Relaxed crystal structures

Ti2Ni3Bi3 (P4/mmm), relaxed in r2SCAN+rVV10:
{"group": "P4/mmm", "cell": {"a": 3.193, "c": 15.55}, "sites": [["Ti", "2g", 0, 0, 0.0896], ["Ni", "1c", 0.5, 0.5, 0], ["Ni", "2h", 0.5, 0.5, 0.1662], ["Bi", "1b", 0, 0, 0.5], ["Bi", "2g", 0, 0, 0.2837]]}

Ti2Ni3Bi3 (Imm2), relaxed in r2SCAN+rVV10:
{"group": "Imm2", "cell": {"a": 4.119, "b": 12.854, "c": 5.997}, "sites": [["Ti", "4d", 0, 0.3283, 0], ["Ni", "2b", 0.5, 0, 0.2872], ["Ni", "4d", 0.5, 0.3214, 0.2376], ["Bi", "2a", 0, 0, 0.5377], ["Bi", "4d", 0, 0.3496, 0.5029]]}

Ti2Ni3Bi3 (P3m1), relaxed in r2SCAN+rVV10:
{"group": "P3m1", "cell": {"a": 4.195, "c": 10.51}, "sites": [["Bi", "1a", 0, 0, 0], ["Ni", "1c", "2/3", "1/3", 0.1256], ["Ti", "1b", "1/3", "2/3", 0.1897], ["Ni", "1a", 0, 0, 0.2531], ["Bi", "1c", "2/3", "1/3", 0.3791], ["Ni", "1b", "1/3", "2/3", 0.4607], ["Ti", "1a", 0, 0, 0.5612], ["Bi", "1b", "1/3", "2/3", 0.7112]]}

Ti2Ni3Bi3 (Cc), relaxed in r2SCAN+rVV10:
{"group": "Cc", "cell": {"a": 7.37, "b": 12.772, "c": 7.152, "beta": 109.18}, "sites": [["Ti", "4a", 0.0031, 0.4164, -0.0001], ["Ti", "4a", 0, 0.7462, 0], ["Ni", "4a", 0.402, 0.0809, 0.1322], ["Ni", "4a", 0.3613, 0.4035, 0.1124], ["Ni", "4a", 0.3654, 0.7605, 0.1276], ["Bi", "4a", 0.2293, 0.0747, 0.7486], ["Bi", "4a", 0.2743, 0.4214, 0.7333], ["Bi", "4a", 0.2378, 0.7593, 0.7389]]}

Ti2Ni3Bi3 (Fdd2), relaxed in r2SCAN+rVV10:
{"group": "Fdd2", "cell": {"a": 8.441, "b": 25.27, "c": 11.942}, "sites": [["Ti", "16b", 0.003, 0.0819, 0], ["Ti", "16b", 0.0021, 0.2477, 0.0029], ["Ni", "8a", 0, 0, 0.1251], ["Ni", "8a", 0, 0, 0.6406], ["Ni", "16b", 0.0168, 0.1653, 0.1179], ["Ni", "16b", 0.0101, 0.3261, 0.1273], ["Bi", "16b", -0.0055, 0.0853, 0.2579], ["Bi", "16b", -0.0151, 0.2456, 0.2544], ["Bi", "16b", -0.0131, 0.4111, 0.2402]]}

Ti2Ni3Bi3 (P4/m), relaxed in r2SCAN+rVV10:
{"group": "P4/m", "cell": {"a": 7.106, "c": 29.904}, "sites": [["Ti", "1a", 0, 0, 0], ["Ti", "1c", 0.5, 0.5, 0], ["Ti", "2e", 0, 0.5, 0], ["Ni", "4j", 0.252, 0.251, 0], ["Ni", "8l", 0.2506, -0.001, 0.0592], ["Ni", "8l", 0.2521, 0.4994, 0.0604], ["Ni", "2g", 0, 0, 0.1174], ["Ti", "2h", 0.5, 0.5, 0.1236], ["Ti", "4i", 0, 0.5, 0.1186], ["Ni", "8l", 0.2453, 0.2446, 0.116], ["Bi", "2g", 0, 0, 0.2007], ["Bi", "8l", 0.3841, 0.1999, 0.1992], ["Ti", "2h", 0.5, 0.5, 0.2608], ["Bi", "8l", 0.1586, 0.346, 0.3071], ["Ti", "2g", 0, 0, 0.3522], ["Ti", "2h", 0.5, 0.5, 0.3567], ["Bi", "8l", 0.3434, 0.1595, 0.4024], ["Ti", "2g", 0, 0, 0.4506], ["Ti", "2h", 0.5, 0.5, 0.4522], ["Bi", "4k", 0.1571, 0.3413, 0.5]]}

Ti2Ni3Bi3 (P4/nmm), relaxed in r2SCAN+rVV10:
{"group": "P4/nmm", "origin": 1, "cell": {"a": 3.144, "c": 162.75}, "sites": [["Ni", "2c", 0, 0.5, 0.0041], ["Ti", "2c", 0.5, 0, 0.0112], ["Ni", "2c", 0, 0.5, 0.0201], ["Ti", "2c", 0.5, 0, 0.029], ["Ni", "2c", 0, 0.5, 0.036], ["Ni", "2c", 0.5, 0, 0.0443], ["Ti", "2c", 0, 0.5, 0.0514], ["Ni", "2c", 0.5, 0, 0.0602], ["Ti", "2c", 0, 0.5, 0.0691], ["Ni", "2c", 0.5, 0, 0.0762], ["Ni", "2c", 0, 0.5, 0.0845], ["Ti", "2c", 0.5, 0, 0.0915], ["Ni", "2c", 0, 0.5, 0.1004], ["Ti", "2c", 0.5, 0, 0.1093], ["Ni", "2c", 0, 0.5, 0.1164], ["Ni", "2c", 0.5, 0, 0.1246], ["Ti", "2c", 0, 0.5, 0.1317], ["Ni", "2c", 0.5, 0, 0.1405], ["Ti", "2c", 0, 0.5, 0.1495], ["Ni", "2c", 0.5, 0, 0.1563], ["Ni", "2c", 0, 0.5, 0.1645], ["Ti", "2c", 0.5, 0, 0.1723], ["Ni", "2c", 0, 0.5, 0.1801], ["Ni", "2c", 0.5, 0, 0.1881], ["Ti", "2c", 0, 0.5, 0.1951], ["Bi", "2c", 0.5, 0, 0.2083], ["Bi", "2c", 0.5, 0, 0.2304], ["Bi", "2c", 0.5, 0, 0.2496], ["Bi", "2c", 0.5, 0, 0.2703], ["Bi", "2c", 0.5, 0, 0.29], ["Bi", "2c", 0.5, 0, 0.3102], ["Bi", "2c", 0.5, 0, 0.3301], ["Bi", "2c", 0.5, 0, 0.3502], ["Bi", "2c", 0.5, 0, 0.3701], ["Bi", "2c", 0.5, 0, 0.3902], ["Bi", "2c", 0.5, 0, 0.4101], ["Bi", "2c", 0.5, 0, 0.4303], ["Bi", "2c", 0.5, 0, 0.4501], ["Bi", "2c", 0.5, 0, 0.4705], ["Bi", "2c", 0.5, 0, 0.4899]]}

Ti2Ni3Bi3 (Cm), relaxed in r2SCAN+rVV10:
{"group": "Cm", "cell": {"a": 7.273, "b": 12.623, "c": 7.359, "beta": 109.36}, "sites": [["Ti", "2a", 0, 0.5, 0], ["Ti", "2a", -0.0048, 0, 0.5009], ["Ti", "4b", 0.0033, 0.3359, 0.5015], ["Ni", "2a", 0.3604, 0.5, 0.1384], ["Ni", "4b", 0.3886, 0.1554, 0.1372], ["Ni", "2a", 0.3761, 0, 0.6243], ["Ni", "4b", 0.3678, 0.3335, 0.6037], ["Bi", "2a", 0.2303, 0, 0.2439], ["Bi", "4b", 0.2544, 0.3235, 0.2334], ["Bi", "2a", 0.7674, 0, 0.7667], ["Bi", "4b", 0.7503, 0.3283, 0.7642]]}

Ti2Ni3Bi3 (C2/m), relaxed in r2SCAN+rVV10:
{"group": "C2/m", "cell": {"a": 7.179, "b": 12.431, "c": 7.326, "beta": 108.98}, "sites": [["Ti", "2b", 0, 0.5, 0], ["Ti", "2c", 0, 0, 0.5], ["Ti", "4h", 0, 0.3371, 0.5], ["Ni", "4i", 0.372, 0, 0.6318], ["Ni", "8j", 0.367, 0.3314, 0.598], ["Bi", "4i", 0.2249, 0, 0.2185], ["Bi", "8j", 0.2466, 0.3241, 0.2074]]}

Ti2Ni3Bi3 (P-31m), relaxed in r2SCAN+rVV10:
{"group": "P-31m", "cell": {"a": 7.183, "c": 6.901}, "sites": [["Ti", "1a", 0, 0, 0], ["Ti", "1b", 0, 0, 0.5], ["Ti", "2d", "1/3", "2/3", 0.5], ["Bi", "6k", 0.3453, 0, 0.2111], ["Ni", "6k", 0.3259, 0, 0.6052]]}

Ti2Ni3Bi3 (Fddd), relaxed in r2SCAN+rVV10:
{"group": "Fddd", "origin": 1, "cell": {"a": 8.494, "b": 25.127, "c": 11.568}, "sites": [["Ti", "16f", 0, 0.0817, 0], ["Ti", "16f", 0, 0.2526, 0], ["Ni", "16g", 0, 0, 0.1266], ["Ni", "32h", 0.0172, 0.1648, 0.1128], ["Bi", "16e", 0.2797, 0, 0], ["Bi", "32h", -0.0221, 0.0877, 0.2717]]}

Ti2Ni3Bi3 (Cm), relaxed in r2SCAN+rVV10:
{"group": "Cm", "cell": {"a": 7.251, "b": 12.5, "c": 14.684, "beta": 109.43}, "sites": [["Ti", "2a", 0, 0.5, 0], ["Ti", "2a", -0.0056, 0, 0.2489], ["Ti", "4b", 0.007, 0.3354, 0.2496], ["Ni", "2a", 0.3577, 0.5, 0.0668], ["Ni", "4b", 0.3929, 0.1554, 0.0694], ["Ni", "2a", 0.3778, 0, 0.309], ["Ni", "4b", 0.3731, 0.3338, 0.3052], ["Bi", "2a", 0.2278, 0, 0.1198], ["Bi", "4b", 0.2574, 0.3237, 0.1182], ["Bi", "2a", 0.7693, 0, 0.3862], ["Bi", "4b", 0.7559, 0.3302, 0.3838], ["Ti", "2a", -0.0025, 0.5, 0.4915], ["Ti", "2a", -0.0029, 0, 0.7421], ["Ti", "4b", -0.0048, 0.339, 0.7428], ["Ni", "2a", 0.3654, 0, 0.8112], ["Ni", "4b", 0.3573, 0.3323, 0.787], ["Ni", "2a", 0.628, 0, 0.6745], ["Ni", "4b", 0.6314, 0.3317, 0.6943], ["Bi", "2a", 0.2228, 0, 0.6026], ["Bi", "4b", 0.2454, 0.3215, 0.5945], ["Bi", "2a", 0.7702, 0, 0.8814], ["Bi", "4b", 0.7428, 0.3217, 0.8866]]}

Ti2Ni3Bi3 (C2/m), relaxed in r2SCAN+rVV10:
{"group": "C2/m", "cell": {"a": 21.904, "b": 4.076, "c": 8.465, "beta": 124.48}, "sites": [["Ti", "2a", 0, 0, 0], ["Ti", "2c", 0, 0, 0.5], ["Ti", "4i", 0.3362, 0, 0.5093], ["Ni", "4i", 0.581, 0, 0.5955], ["Ni", "4i", 0.9186, 0, 0.6232], ["Ni", "4i", 0.2468, 0, 0.6013], ["Bi", "4i", 0.1766, 0, 0.7808], ["Bi", "4i", 0.52, 0, 0.7916], ["Bi", "4i", 0.8385, 0, 0.7883]]}

Ti2Ni3Bi3 (P3112), relaxed in r2SCAN+rVV10:
{"group": "P3_112", "cell": {"a": 7.178, "c": 20.783}, "sites": [["Ti", "3a", 0.1111, -0.1111, "1/3"], ["Ti", "3b", 0.4444, -0.4444, "5/6"], ["Ti", "3b", 0.1073, -0.1073, "5/6"], ["Ti", "3b", 0.7815, -0.7815, "5/6"], ["Ni", "6c", 0.7706, 0.8881, 0.1225], ["Ni", "6c", 0.11, 0.5521, 0.1343], ["Ni", "6c", 0.447, 0.2259, 0.134], ["Bi", "6c", 0.1246, 0.8892, 0.0731], ["Bi", "6c", 0.4228, 0.5354, 0.0688], ["Bi", "6c", 0.7771, 0.2413, 0.0692]]}

Ti2Ni3Bi3 (Cmcm), relaxed in r2SCAN+rVV10:
{"group": "Cmcm", "cell": {"a": 12.344, "b": 7.161, "c": 14.997}, "sites": [["Ti", "4c", 0, 0.337, 0.25], ["Ti", "4a", 0, 0, 0], ["Ti", "8e", 0.3373, 0, 0], ["Ni", "8f", 0, 0.3291, 0.0617], ["Ni", "16h", 0.3313, 0.3343, 0.0459], ["Bi", "8f", 0, 0.6789, 0.1303], ["Bi", "16h", 0.3264, 0.6581, 0.1348]]}

Ti2Ni3Bi3 (P21/m), relaxed in r2SCAN+rVV10:
{"group": "P2_1/m", "cell": {"a": 10.38, "b": 4.004, "c": 7.539, "beta": 88.89}, "sites": [["Ti", "2e", 0.1695, 0.25, 0.0838], ["Ti", "2e", 0.4928, 0.75, 0.2441], ["Ni", "2e", 0.5682, 0.25, 0.4411], ["Ni", "2e", 0.0658, 0.75, 0.9392], ["Ni", "2e", 0.4143, 0.25, 0.0675], ["Bi", "2e", 0.6851, 0.25, 0.126], ["Bi", "2e", -0.005, 0.75, 0.2822], ["Bi", "2e", 0.3031, 0.25, 0.4157]]}

Ti2Ni3Bi3 (P-1), relaxed in r2SCAN+rVV10:
{"group": "P-1", "cell": {"a": 6.443, "b": 10.059, "c": 10.687, "alpha": 75.67, "beta": 81.38, "gamma": 71.33}, "sites": [["Ti", "2i", 0.079, 0.3449, 0.4948], ["Ti", "2i", 0.2578, 0.9134, 0.6434], ["Ti", "2i", 0.2658, 0.0415, 0.3552], ["Ti", "2i", 0.41, 0.6772, 0.5057], ["Ni", "2i", 0.0241, 0.8823, 0.4771], ["Ni", "2i", 0.0563, 0.7202, 0.6847], ["Ni", "2i", 0.2631, 0.474, 0.6192], ["Ni", "2i", 0.2967, 0.5262, 0.3807], ["Ni", "2i", 0.3683, 0.2799, 0.316], ["Ni", "2i", 0.3951, 0.1176, 0.5233], ["Bi", "2i", 0.014, 0.163, 0.1063], ["Bi", "2i", 0.0745, 0.5037, 0.1933], ["Bi", "2i", 0.1605, 0.8119, 0.248], ["Bi", "2i", 0.3475, 0.1889, 0.7522], ["Bi", "2i", 0.3982, 0.5454, 0.8168], ["Bi", "2i", 0.4836, 0.8333, 0.8947]]}
